Relaxed surfaces of Nd6Zn5 (Immm)

Miller indices refer to the conventional cell with roughly a = 5.2 Å, b = 7.4 Å, c = 15.5 Å. A slab's termination, or an adsorbate's site, needn't be the most stable one. Unless it was free, the lattice is the bulk crystal's, which may come from another functional.

A (001) slab (6 Nd and 5 Zn atoms), relaxed in RPBE with the first 4 atoms held:
11
Lattice="5.2297 0 0 0 7.4804 0 0 0 20.7754" pbc="T T F"
Zn 0 3.74 10.323
Zn 0 0 10.385
Nd 2.615 1.883 10.441
Nd 2.615 5.598 10.441
Nd 0 1.861 7.823
Nd 0 5.619 7.823
Zn 2.615 0 7.933
Zn 2.615 3.74 7.913
Nd 0 1.784 12.894
Nd 0 5.697 12.894
Zn 2.615 0 13.003

A (001) slab with N added as an adsorbate (1 N, 6 Nd and 5 Zn atoms), relaxed in RPBE with the first 8 atoms held:
12
Lattice="5.2297 0 0 0 7.4804 0 0 0 20.7754" pbc="T T F"
Nd 0 1.861 6.573
Nd 0 5.619 6.573
Zn 2.615 0 6.683
Zn 2.615 3.74 6.663
Zn 0 0 9.135
Zn 0 3.74 9.073
Nd 2.615 1.883 9.191
Nd 2.615 5.598 9.191
N 2.829 5.561 11.478
Zn 2.634 0.073 11.713
Nd 0.026 1.826 11.661
Nd 5.17 5.593 11.709

A (001) slab with N added as an adsorbate (1 N, 6 Nd and 5 Zn atoms), relaxed in RPBE with the first 7 atoms held:
12
Lattice="5.2297 0 0 0 7.4804 0 0 0 20.7754" pbc="T T F"
Zn 2.615 0 6.522
Nd 0 1.784 6.631
Nd 0 5.697 6.631
Zn 0 0 9.141
Nd 2.615 1.883 9.084
Nd 2.615 5.598 9.084
Zn 0 3.74 9.203
N 2.828 1.851 11.504
Zn 2.582 3.835 11.634
Zn 2.587 7.354 11.592
Nd 0.028 5.598 11.709
Nd 5.182 1.847 11.789

A (001) slab with N added as an adsorbate (1 N, 6 Nd and 5 Zn atoms), relaxed in RPBE with the first 8 atoms held:
12
Lattice="5.2297 0 0 0 7.4804 0 0 0 20.7754" pbc="T T F"
Nd 0 1.861 6.573
Nd 0 5.619 6.573
Zn 2.615 0 6.683
Zn 2.615 3.74 6.663
Zn 0 0 9.135
Zn 0 3.74 9.073
Nd 2.615 1.883 9.191
Nd 2.615 5.598 9.191
Zn 2.442 0 11.807
Nd 5.148 1.784 11.911
Nd 5.148 5.696 11.911
N 0.699 0 12.852

A (001) slab with N added as an adsorbate (1 N, 6 Nd and 5 Zn atoms), relaxed in RPBE with the first 8 atoms held:
12
Lattice="5.2297 0 0 0 7.4804 0 0 0 20.7754" pbc="T T F"
Nd 0 1.861 6.573
Nd 0 5.619 6.573
Zn 2.615 0 6.683
Zn 2.615 3.74 6.663
Zn 0 0 9.135
Zn 0 3.74 9.073
Nd 2.615 1.883 9.191
Nd 2.615 5.598 9.191
N 1.347 3.741 10.669
Zn 2.787 0 11.654
Nd 0.305 1.942 11.668
Nd 0.305 5.54 11.668

A (123) slab (30 Nd and 25 Zn atoms), relaxed in r2SCAN+rVV10:
55
Lattice="8.8363 0 0 0.1116 12.5458 0 0 0 25.9245" pbc="T T F"
Nd 2.165 3.065 7.74
Nd 8.051 5.034 7.843
Nd 5.09 7.225 7.849
Nd 2.28 9.376 7.786
Nd 5.21 0.981 7.851
Zn 5.138 10.389 7.926
Nd 8.143 11.5 7.911
Zn 8.091 2.027 7.974
Zn 2.325 12.462 8.048
Zn 5.073 4.126 8.099
Zn 2.291 6.109 8.052
Zn 3.565 2.034 10.223
Zn 6.603 6.162 10.243
Zn 0.779 4.089 10.32
Nd 0.69 7.258 10.305
Zn 3.645 8.309 10.318
Zn 0.885 10.375 10.301
Nd 6.676 9.329 10.387
Nd 0.634 0.949 10.462
Nd 6.588 2.963 10.526
Nd 3.843 11.482 10.488
Nd 3.716 5.117 10.627
Nd 8.04 5.121 12.893
Zn 2.058 6.236 12.88
Nd 5.157 7.238 12.902
Zn 8.148 8.254 12.922
Nd 8.121 11.379 12.946
Nd 5.074 0.931 13.022
Zn 8.174 1.933 13.045
Nd 2.191 3.047 13.031
Nd 2.222 9.335 12.978
Zn 5.172 10.357 12.962
Zn 2.195 12.46 13.003
Nd 6.515 3.052 15.298
Nd 3.643 5.206 15.398
Nd 6.5 9.233 15.436
Nd 0.761 7.22 15.462
Nd 3.667 11.386 15.537
Nd 0.705 0.91 15.619
Zn 0.616 4.08 15.605
Zn 0.621 10.339 15.623
Zn 6.698 12.405 15.607
Zn 3.628 2.006 15.682
Zn 6.666 6.134 15.702
Zn 5.159 4.042 17.826
Zn 7.94 2.06 17.872
Zn 8.018 8.252 17.877
Zn 2.14 6.142 17.95
Nd 2.2 9.215 18.014
Zn 5.205 10.325 17.998
Nd 5.141 0.944 18.076
Nd 2.18 3.134 18.081
Nd 5.021 7.187 18.074
Nd 8.063 11.338 18.139
Nd 8.066 5.104 18.184

A (001) slab (12 Nd and 10 Zn atoms), relaxed in r2SCAN+rVV10 with the first 7 atoms held:
22
Lattice="5.0898 0 0 0 7.3338 0 0 0 28.2918" pbc="T T F"
Zn 2.545 0 12.712
Zn 2.545 3.667 12.798
Nd 0 1.81 12.906
Nd 0 5.524 12.906
Nd 2.545 1.825 15.386
Zn 0 3.667 15.386
Nd 2.545 5.509 15.386
Zn 2.545 0 7.813
Nd 0 1.753 7.845
Nd 0 5.581 7.845
Nd 2.545 1.854 10.289
Zn 0 3.667 10.306
Nd 2.545 5.48 10.289
Zn 0 0 10.363
Nd 0 1.809 17.779
Nd 0 5.525 17.779
Zn 2.545 3.667 18.02
Zn 2.545 0 18.097
Zn 0 3.667 20.219
Zn 0 0 20.251
Nd 2.545 1.849 20.516
Nd 2.545 5.484 20.516

A (011) slab (12 Nd and 10 Zn atoms), relaxed in r2SCAN+rVV10:
22
Lattice="5.0898 0 0 2.5449 8.4619 0 0 0 27.6266" pbc="T T F"
Nd 2.545 1.711 7.908
Zn 2.545 4.538 8.608
Nd 2.545 7.723 9.047
Zn 5.09 2.373 9.377
Nd 5.09 5.379 9.842
Zn 2.545 0.012 10.414
Nd 2.545 2.986 11.227
Zn 2.545 6.075 11.642
Nd 5.09 0.802 12.235
Zn 5.09 4.051 12.664
Nd 5.09 7.036 13.182
Nd 2.545 4.604 14.445
Zn 2.545 7.589 14.962
Nd 5.09 2.376 15.392
Zn 5.09 5.565 15.984
Nd 2.545 0.192 16.399
Zn 2.545 3.166 17.212
Nd 2.545 6.261 17.785
Zn 5.09 0.805 18.25
Nd 5.09 3.917 18.58
Zn 5.09 7.102 19.019
Nd 2.545 1.467 19.719

A (100) slab (30 Nd and 25 Zn atoms), relaxed in r2SCAN+rVV10:
55
Lattice="7.3338 0 0 0 15.2521 0 0 0 25.6996" pbc="T T F"
Nd 1.792 7.626 7.687
Nd 5.541 7.626 7.687
Nd 1.795 2.572 7.77
Nd 5.539 2.572 7.77
Zn 0 5.046 7.827
Zn 0 10.206 7.827
Nd 1.795 12.68 7.77
Nd 5.539 12.68 7.77
Zn 0 0 8.017
Zn 3.667 5.087 7.981
Zn 3.667 10.165 7.981
Zn 3.667 7.626 10.115
Zn 3.667 2.683 10.183
Zn 3.667 12.569 10.183
Zn 0 2.528 10.252
Zn 0 12.724 10.252
Nd 1.885 0 10.386
Nd 5.448 0 10.386
Nd 1.762 5.183 10.358
Nd 5.572 5.183 10.358
Nd 1.762 10.069 10.358
Nd 5.572 10.069 10.358
Zn 0 0 12.85
Nd 1.844 2.522 12.85
Nd 5.49 2.522 12.85
Zn 0 5.023 12.85
Zn 3.667 5.032 12.85
Nd 1.855 7.626 12.85
Nd 5.479 7.626 12.85
Zn 0 10.229 12.85
Zn 3.667 10.22 12.85
Nd 1.844 12.73 12.85
Nd 5.49 12.73 12.85
Nd 1.885 0 15.314
Nd 5.448 0 15.314
Nd 1.762 5.183 15.342
Nd 5.572 5.183 15.342
Nd 1.762 10.069 15.342
Nd 5.572 10.069 15.342
Zn 0 2.528 15.448
Zn 0 12.724 15.448
Zn 3.667 2.683 15.516
Zn 3.667 12.569 15.516
Zn 3.667 7.626 15.584
Zn 0 0 17.683
Zn 3.667 5.087 17.719
Zn 3.667 10.165 17.719
Nd 1.795 2.572 17.929
Nd 5.539 2.572 17.929
Zn 0 5.046 17.872
Zn 0 10.206 17.872
Nd 1.795 12.68 17.929
Nd 5.539 12.68 17.929
Nd 1.792 7.626 18.013
Nd 5.541 7.626 18.013

A (134) slab (54 Nd and 45 Zn atoms), relaxed in r2SCAN+rVV10:
99
Lattice="8.8363 0 0 -1.3542 16.8851 0 0 0 32.3486" pbc="T T F"
Nd 6.126 2.72 8.002
Nd 0.49 0.502 8.113
Zn 3.598 1.262 8.309
Nd 2.122 15.251 8.258
Zn 4.929 16.578 8.553
Nd 5.233 13.439 8.725
Zn -0.758 14.478 8.741
Nd -0.783 11.464 9.129
Zn 2.274 12.35 9.203
Nd 2.24 9.322 9.268
Zn 5.056 10.417 9.376
Nd 5.166 7.333 9.574
Nd 2.266 3.281 10.008
Nd 8.151 5.246 10.002
Zn 2.406 6.291 10.124
Zn 8.111 2.191 10.269
Zn 5.126 4.396 10.309
Zn 2.247 0.076 10.584
Nd 5.182 1.16 10.921
Zn 3.627 14.937 10.894
Nd 6.637 15.86 11.095
Nd 0.711 13.91 11.378
Zn 0.934 10.796 11.573
Nd 3.862 11.928 11.728
Zn 3.706 8.756 11.89
Nd 6.723 9.741 11.95
Zn 6.58 6.687 12.181
Nd 0.748 7.713 12.207
Zn 0.89 4.577 12.541
Nd 6.717 3.578 12.842
Nd 3.781 5.697 12.801
Zn 3.473 2.664 12.88
Nd 0.687 1.481 12.978
Nd 2.236 16.367 13.497
Nd 5.145 14.287 13.849
Zn -0.618 15.26 13.81
Nd -0.723 12.173 14.011
Zn 2.187 13.26 14.064
Nd 2.251 10.157 14.416
Zn 5.193 11.206 14.352
Nd 5.12 8.16 14.746
Zn -0.668 9.072 14.709
Nd 7.981 5.988 14.931
Zn 2.016 7.077 14.964
Nd 2.129 3.951 15.359
Nd 5.047 1.963 15.614
Zn 8.126 2.918 15.624
Zn 2.006 0.866 15.871
Nd 6.583 16.764 15.88
Zn 3.706 15.698 16.174
Zn 6.76 13.645 16.477
Nd 0.828 14.632 16.469
Zn 0.639 11.594 16.725
Nd 3.719 12.548 16.735
Nd 6.637 10.56 16.99
Zn 6.749 7.434 17.384
Nd 0.784 8.523 17.417
Zn 0.597 5.44 17.639
Nd 3.646 6.351 17.603
Nd 6.515 4.355 17.932
Zn 3.573 3.305 17.997
Zn 6.578 1.252 18.285
Nd 0.653 2.338 18.338
Nd 3.62 0.224 18.5
Zn -0.807 16.136 18.539
Nd 5.175 15.03 18.852
Nd -0.758 13.03 19.371
Nd 4.985 8.814 19.548
Nd 2.049 10.934 19.507
Zn 5.293 11.848 19.469
Zn 7.875 9.935 19.807
Nd 8.017 6.798 20.142
Zn 2.185 7.824 20.167
Nd 2.043 4.77 20.399
Zn 5.059 5.755 20.458
Nd 4.904 2.584 20.621
Zn 7.831 3.716 20.776
Nd 8.055 0.601 20.97
Nd 0.774 15.537 21.254
Nd 3.584 13.352 21.428
Zn 3.785 16.46 21.455
Zn 6.519 14.436 21.764
Zn 3.639 10.115 22.039
Zn 0.654 12.321 22.08
Zn 6.36 8.22 22.224
Nd 0.614 9.266 22.346
Nd 6.5 11.23 22.34
Nd 3.599 7.179 22.774
Zn 3.709 4.095 22.973
Zn 6.491 2.162 23.146
Nd 6.526 5.189 23.08
Nd 0.713 3.048 23.22
Zn 0.687 0.033 23.607
Nd 3.532 1.073 23.624
Zn 2.482 14.818 23.795
Zn 5.168 13.249 24.04
Nd 5.289 16.146 24.09
Nd -0.56 14.009 24.235
Nd 2.64 11.792 24.346

A (101) slab (36 Nd and 30 Zn atoms), relaxed in r2SCAN+rVV10:
66
Lattice="8.8363 0 0 -2.7494 13.3451 0 0 0 30.0042" pbc="T T F"
Zn 8.122 0.304 7.799
Nd 2.281 0.891 8.634
Nd 3.958 4.239 8.603
Nd 5.475 7.587 8.625
Nd -1.898 11.027 8.654
Zn 6.64 5.04 9.523
Zn 5.159 1.632 9.578
Zn 0.85 11.729 9.556
Zn -0.673 8.385 9.687
Nd 0.798 5.673 10.041
Nd 8.108 2.347 10.063
Nd 2.345 9.045 10.062
Nd 3.851 12.316 10.074
Zn 2.314 2.995 10.832
Zn 3.766 6.341 10.8
Zn 5.402 9.609 10.874
Zn -2.035 13.023 10.971
Nd 3.672 0.326 11.936
Nd 5.22 3.691 11.904
Nd 6.712 6.935 11.958
Nd -0.558 10.397 11.973
Zn 6.661 0.987 12.446
Zn 0.843 7.679 12.385
Nd 0.687 1.777 13.297
Nd 2.189 5.031 13.253
Nd 3.73 8.377 13.268
Nd 5.199 11.668 13.304
Zn -0.753 12.461 14.246
Zn 3.562 2.425 14.275
Zn 5.053 5.715 14.266
Zn 6.602 9.075 14.283
Nd 6.637 2.98 15.018
Nd -0.621 6.367 14.987
Nd 0.878 9.634 14.979
Nd 2.389 13.058 15.025
Zn 8.25 0.272 15.721
Zn 0.964 3.631 15.739
Zn 2.454 6.922 15.729
Zn 4.02 10.231 15.759
Nd 2.286 0.97 16.736
Nd 5.329 7.57 16.707
Nd -1.933 11.024 16.701
Nd 3.827 4.316 16.751
Zn 5.173 1.668 17.619
Zn -0.645 8.36 17.558
Nd 8.14 2.412 18.046
Nd 3.825 12.295 18.031
Nd 0.796 5.656 18.1
Nd 2.344 9.021 18.068
Zn 5.301 9.669 19.033
Zn -2.135 13.083 19.131
Zn 2.25 3.006 19.205
Zn 3.703 6.352 19.173
Nd 3.672 0.302 19.942
Nd 6.744 7 19.941
Nd -0.585 10.376 19.93
Nd 5.218 3.674 19.963
Zn 6.689 0.962 20.317
Zn 0.857 7.715 20.426
Zn 2.417 10.963 20.448
Zn -0.624 4.307 20.482
Nd 0.541 1.76 21.379
Nd 2.058 5.108 21.401
Nd 3.736 8.456 21.37
Nd 5.165 11.665 21.35
Zn 6.73 9.043 22.205

A (111) slab (54 Nd and 45 Zn atoms), relaxed in r2SCAN+rVV10:
99
Lattice="8.927 0 0 2.902 15.8149 0 0 0 33.6577" pbc="T T F"
Zn 3.094 1.933 8.381
Nd 1.405 4.422 8.378
Nd 2.805 12.419 8.423
Nd 6.185 2.274 8.809
Zn 10.062 15.017 8.896
Nd 7.382 10.028 9.036
Zn 4.299 4.668 9.362
Nd 3.151 7.589 9.405
Zn 5.661 12.61 9.643
Nd 7.248 15.372 9.741
Nd 3.958 15.627 9.677
Zn 4.49 10.404 9.79
Zn 10.548 10.307 10.116
Zn 8.795 2.678 10.161
Nd 7.303 5.519 10.336
Nd 8.864 12.716 10.706
Zn 5.836 8.231 10.876
Zn 1.476 5.579 11.139
Nd 2.898 2.711 11.17
Zn 3.051 12.517 11.4
Nd 8.841 8.269 11.742
Nd 7.378 0.146 11.806
Zn 5.982 2.951 11.772
Zn 6.555 10.708 11.86
Nd 3.371 9.275 12.293
Nd 4.497 5.709 12.397
Nd 5.682 13.596 12.45
Zn 1.467 0.548 12.76
Nd 8.842 3.334 13.061
Zn 7.438 6.044 13.515
Nd 9.98 11.319 13.464
Zn 8.554 14.001 13.469
Nd 4.428 0.935 13.771
Zn 4.251 11.506 14.039
Nd 6.03 8.729 14.138
Zn 2.888 3.572 14.217
Nd 1.502 6.267 14.272
Nd 2.752 14.23 14.404
Zn 8.988 8.825 14.832
Nd 5.902 3.769 15.085
Nd 7.19 11.761 15.164
Zn 4.332 6.472 15.437
Zn 5.795 14.554 15.44
Nd 1.358 1.379 15.797
Nd 2.919 9.286 15.964
Zn 8.89 4.244 16.076
Zn 10.248 12.129 16.417
Nd 8.741 14.799 16.446
Nd 7.337 6.786 16.564
Zn 4.353 1.658 16.829
Nd 4.271 12.346 17.094
Nd 2.867 4.333 17.211
Zn 1.36 7.002 17.241
Zn 11.645 14.888 17.582
Nd 8.689 9.846 17.694
Nd 7.348 1.938 17.861
Zn 5.813 4.578 18.217
Zn 7.276 12.66 18.221
Nd 4.418 7.37 18.494
Nd 5.706 15.363 18.573
Zn 2.619 10.306 18.826
Nd 8.856 4.901 19.254
Nd 10.106 12.865 19.385
Zn 8.72 15.56 19.44
Nd 5.578 10.403 19.519
Zn 7.357 7.626 19.619
Nd 4.278 2.382 19.886
Zn 4.17 13.088 20.143
Zn 3.054 5.13 20.188
Nd 1.628 7.812 20.193
Nd 11.693 15.798 20.597
Zn 7.239 2.769 20.898
Nd 5.926 5.536 21.207
Nd 7.111 13.423 21.26
Nd 8.237 9.857 21.365
Zn 5.053 8.424 21.798
Zn 2.724 0.366 21.885
Nd 1.328 3.171 21.852
Nd 2.767 10.862 21.916
Zn 8.556 6.615 22.257
Nd 5.808 0.606 22.488
Zn 10.132 13.553 22.519
Zn 5.772 10.901 22.782
Nd 2.744 6.415 22.952
Nd 4.305 13.613 23.321
Zn 8.838 0.639 23.496
Zn 9.987 8.825 23.542
Nd 4.36 3.76 23.916
Zn 7.118 8.728 23.867
Nd 7.65 3.505 23.98
Zn 5.947 6.521 24.015
Nd 8.457 11.543 24.253
Zn 7.309 14.464 24.296
Nd 4.226 9.104 24.622
Nd 2.521 1.042 24.848
Zn 1.546 4.115 24.762
Nd 8.803 6.713 25.235
Zn 5.612 1.384 25.277
Nd 10.203 14.71 25.28

A (121) slab (24 Nd and 20 Zn atoms), relaxed in r2SCAN+rVV10 with the first 15 atoms held:
44
Lattice="8.8363 0 0 -2.8611 11.032 0 0 0 26.2591" pbc="T T F"
Zn 2.146 10.668 11.635
Nd 6.658 2.294 11.691
Zn -0.768 5.112 11.651
Nd 0.829 7.83 11.653
Zn 3.7 2.693 12.642
Nd 5.11 5.512 12.603
Nd -0.758 11.007 12.641
Zn -2.075 8.169 12.659
Nd 0.702 3.092 13.614
Zn 2.199 5.854 13.607
Nd 3.696 8.615 13.6
Nd 5.156 0.701 14.573
Zn 6.473 3.539 14.555
Nd -0.712 6.196 14.611
Zn 0.698 9.015 14.572
Nd 0.826 0.68 7.739
Zn 4.989 9.387 8.115
Nd 1.94 9.672 8.601
Zn 6.877 0.971 8.793
Nd -0.83 3.877 8.769
Zn 0.929 6.552 8.762
Nd 3.742 7.024 9.549
Nd -1.814 7.337 9.504
Nd 3.876 1.834 9.609
Zn -0.719 10.211 9.825
Zn 5.348 4.471 9.872
Zn 0.749 1.756 10.452
Nd 2.065 4.479 10.754
Nd 5.128 10.088 10.901
Nd -2.27 9.562 15.306
Nd 3.616 3.975 15.443
Zn 2.219 1.133 15.649
Zn 5.198 6.7 15.654
Nd 7.859 1.375 16.543
Zn 3.689 9.564 16.519
Nd 2.1 6.89 16.622
Zn -0.91 7.728 17.296
Nd 6.865 4.657 17.45
Zn 4.866 2.187 17.453
Nd 0.915 10.249 17.546
Zn -2.032 10.502 18.134
Zn 3.959 4.913 18.217
Nd 1.885 2.551 18.268
Nd 5.164 7.879 18.43

A (101) slab (18 Nd and 15 Zn atoms), relaxed in r2SCAN+rVV10 with the first 11 atoms held:
33
Lattice="7.3338 0 0 -3.6669 8.0395 0 0 0 29.219" pbc="T T F"
Zn 3.667 5.623 12.588
Nd -1.81 7.976 13.373
Nd 1.81 7.976 13.373
Zn 0 2.281 14.156
Zn 3.667 2.362 14.183
Nd -1.825 4.817 15.002
Nd 1.825 4.817 15.002
Zn 3.667 7.272 15.821
Zn 0 7.353 15.848
Nd 1.81 1.659 16.631
Nd 5.524 1.659 16.631
Zn 3.667 7.144 7.857
Nd 1.762 1.638 8.626
Nd 5.572 1.638 8.626
Zn 0 3.916 9.484
Zn 3.667 3.994 9.453
Nd -1.836 6.387 10.153
Nd 1.836 6.387 10.153
Zn 3.667 0.86 10.883
Zn 0 0.783 10.987
Nd 1.807 3.232 11.852
Nd 5.527 3.232 11.852
Zn 3.667 3.976 17.508
Nd -1.774 6.346 18.114
Nd 1.774 6.346 18.114
Zn 0 0.698 19.067
Zn 3.667 0.793 19.056
Nd 1.813 3.175 19.859
Nd 5.521 3.175 19.859
Zn 3.667 5.629 20.39
Zn 0 5.619 20.548
Nd -1.814 7.843 21.32
Nd 1.814 7.843 21.32

A (112) slab (60 Nd and 50 Zn atoms), relaxed in r2SCAN+rVV10:
110
Lattice="8.927 0 0 -3.123 17.3944 0 0 0 33.8523" pbc="T T F"
Zn 0.081 9.485 7.688
Nd 1.421 6.678 8.209
Nd -0.11 15.251 8.244
Nd 2.825 9.989 8.743
Nd 4.367 1.333 8.758
Zn 3.196 4.328 8.804
Zn 1.627 12.917 8.826
Nd 6.069 4.594 9.248
Nd 4.482 13.37 9.244
Zn 4.181 7.025 9.343
Zn 2.613 15.805 9.306
Nd 7.17 8.036 9.743
Nd 5.62 16.734 9.786
Nd -0.384 11.206 10.184
Nd 1.284 2.538 10.27
Zn -0.211 5.425 10.306
Zn -1.782 14.13 10.321
Zn -0.333 17.021 10.724
Zn 1.222 8.367 10.772
Zn 4.329 3.063 11.23
Zn 2.775 11.713 11.205
Nd 2.606 5.552 11.547
Nd 1.074 14.212 11.515
Nd 5.804 0.279 11.719
Zn 5.723 6.197 11.824
Nd 4.253 8.948 11.755
Zn 4.179 14.947 11.852
Nd 7.274 3.512 12.393
Nd 5.685 12.221 12.409
Zn 8.781 0.737 12.514
Zn 7.219 9.447 12.494
Nd -0.297 6.831 13.048
Nd -1.831 15.519 13.062
Nd 2.797 1.419 13.4
Nd 1.232 10.131 13.427
Zn 2.675 7.439 13.908
Zn 1.145 16.122 13.894
Nd 4.342 4.549 14.214
Nd 2.796 13.253 14.213
Zn 5.741 1.732 14.513
Zn 4.177 10.413 14.534
Nd 5.728 7.711 14.761
Nd 4.172 16.431 14.784
Zn 7.277 4.988 15.161
Zn 5.724 13.704 15.158
Nd -0.154 2.276 15.293
Nd -1.724 10.972 15.301
Zn -0.134 8.346 15.751
Zn -1.691 17.045 15.757
Nd 1.277 5.481 16.011
Nd -0.272 14.18 16.015
Zn 2.78 2.649 16.336
Zn 1.223 11.352 16.353
Nd 4.341 0.006 16.648
Nd 2.777 8.695 16.657
Nd 5.706 3.358 17.204
Nd 4.147 12.065 17.196
Zn 7.267 0.716 17.517
Zn 5.7 9.407 17.499
Nd 7.195 6.579 17.837
Nd 5.647 15.278 17.842
Zn -0.312 3.714 18.096
Zn -1.87 12.413 18.102
Nd 1.273 1.089 18.559
Nd -0.279 9.787 18.551
Zn 1.2 7.055 18.694
Zn -0.353 15.771 18.691
Nd 2.751 4.329 19.068
Nd 1.195 13.049 19.091
Zn 4.305 1.633 19.34
Zn 2.747 10.346 19.318
Nd 4.127 7.506 19.639
Nd 2.582 16.21 19.638
Zn 4.249 13.321 19.944
Zn 5.778 4.637 19.958
Nd 5.692 10.628 20.425
Nd 7.249 1.946 20.452
Nd -0.172 5.24 20.79
Nd -1.707 13.928 20.804
Zn 1.265 2.628 21.338
Nd 1.239 8.538 21.444
Zn -0.296 11.312 21.358
Nd -0.35 17.247 21.459
Zn 2.744 5.813 22
Zn 1.2 14.562 22.029
Nd 4.243 3.086 22.134
Nd 2.671 11.811 22.098
Nd 5.849 6.547 22.337
Nd 4.317 15.207 22.306
Zn 5.718 0.302 22.622
Zn 4.149 9.046 22.647
Zn 7.256 3.739 23.128
Zn 5.701 12.393 23.08
Zn -0.221 6.629 23.531
Zn -1.793 15.334 23.547
Nd 8.763 0.827 23.582
Nd -1.619 9.553 23.669
Nd 1.303 4.026 24.066
Nd -0.246 12.723 24.11
Zn 4.311 4.954 24.546
Zn 2.743 13.735 24.509
Nd 2.441 7.39 24.608
Nd 0.854 16.165 24.604
Zn 5.297 7.842 25.026
Zn 3.727 16.431 25.049
Nd 5.679 2.032 25.094
Nd 4.098 10.77 25.11
Nd 7.033 5.508 25.609
Nd 5.502 14.081 25.644
Zn 6.842 11.275 26.164

A (125) slab (30 Nd and 25 Zn atoms), relaxed in r2SCAN+rVV10 with the first 18 atoms held:
55
Lattice="11.397 0 0 -4.4595 11.727 0 0 0 25.5211" pbc="T T F"
Zn 0.559 11.426 11.223
Zn 2.846 5.585 11.282
Nd 1.811 8.562 11.344
Nd 4.025 2.663 11.371
Nd 7.395 1.744 12.029
Zn 6.283 4.682 12.025
Nd 5.17 7.62 12.02
Nd 10.754 0.803 12.705
Nd 8.54 6.702 12.678
Zn 9.719 3.78 12.767
Zn 7.547 9.665 12.827
Zn 1.609 2.821 13.352
Zn -0.564 8.706 13.412
Nd 0.616 5.784 13.501
Nd -1.599 11.683 13.474
Nd 1.761 10.742 14.15
Nd 3.985 4.866 14.159
Zn 2.873 7.804 14.154
Nd 0.469 1.281 7.958
Zn -2.809 10.203 7.99
Nd 3.926 0.525 8.384
Nd 1.583 6.339 8.531
Zn 2.696 3.312 8.649
Zn 0.372 9.182 8.661
Nd 7.814 7.343 8.953
Nd 2.85 11.134 9.109
Nd 5.034 5.203 9.158
Zn 4.096 8.121 9.216
Zn 6.268 2.3 9.267
Zn 9.579 1.426 9.882
Nd 8.582 4.27 9.895
Nd 6.225 10.302 10.032
Zn -0.727 6.632 10.395
Zn 1.685 0.74 10.641
Nd 0.493 3.644 10.661
Nd -1.729 9.577 10.653
Nd 7.31 3.798 14.706
Nd 5.177 9.768 14.695
Zn 6.323 6.841 14.932
Zn 8.577 1.031 15.024
Zn 0.474 0.253 15.509
Zn -1.87 6.039 15.492
Nd -0.589 3.192 15.63
Nd -2.877 9.039 15.722
Nd 2.869 2.122 16.212
Nd 0.524 8.051 16.226
Zn -0.498 10.941 16.215
Zn 5.279 4.124 16.935
Nd 3.936 6.956 16.929
Zn 3.054 9.961 16.862
Nd 6.176 1.107 17.007
Zn 8.357 3.126 17.449
Zn 6.026 8.979 17.478
Nd 9.762 0.236 17.65
Nd 7.454 6.075 17.645

A (103) slab (18 Nd and 15 Zn atoms), relaxed in r2SCAN+rVV10 with the first 11 atoms held:
33
Lattice="7.3338 0 0 -3.6669 10.791 0 0 0 24.6494" pbc="T T F"
Nd 1.81 3.541 11.357
Nd 5.524 3.541 11.357
Nd -1.857 7.225 11.444
Nd 1.857 7.225 11.444
Nd -1.842 10.779 11.401
Nd 1.842 10.779 11.401
Zn 3.667 5.288 13.106
Zn 3.667 1.817 13.232
Zn 0 5.349 13.167
Zn 0 8.978 13.199
Zn 0 1.877 13.292
Nd 1.795 0.039 7.946
Nd 5.539 0.039 7.946
Nd -1.837 7.171 7.885
Nd 1.837 7.171 7.885
Nd 1.804 3.571 7.956
Nd 5.53 3.571 7.956
Zn 0 8.995 9.529
Zn 3.667 8.977 9.501
Zn 3.667 1.766 9.581
Zn 0 5.426 9.61
Zn 3.667 5.382 9.59
Nd -1.862 10.736 14.884
Nd 1.862 10.736 14.884
Nd -1.803 7.193 15.004
Nd 1.803 7.193 15.004
Nd 1.806 3.549 15.119
Nd 5.528 3.549 15.119
Zn 0 9.157 16.692
Zn 3.667 1.242 16.772
Zn 0 1.438 16.764
Zn 0 5.519 16.82
Zn 3.667 9.317 16.773
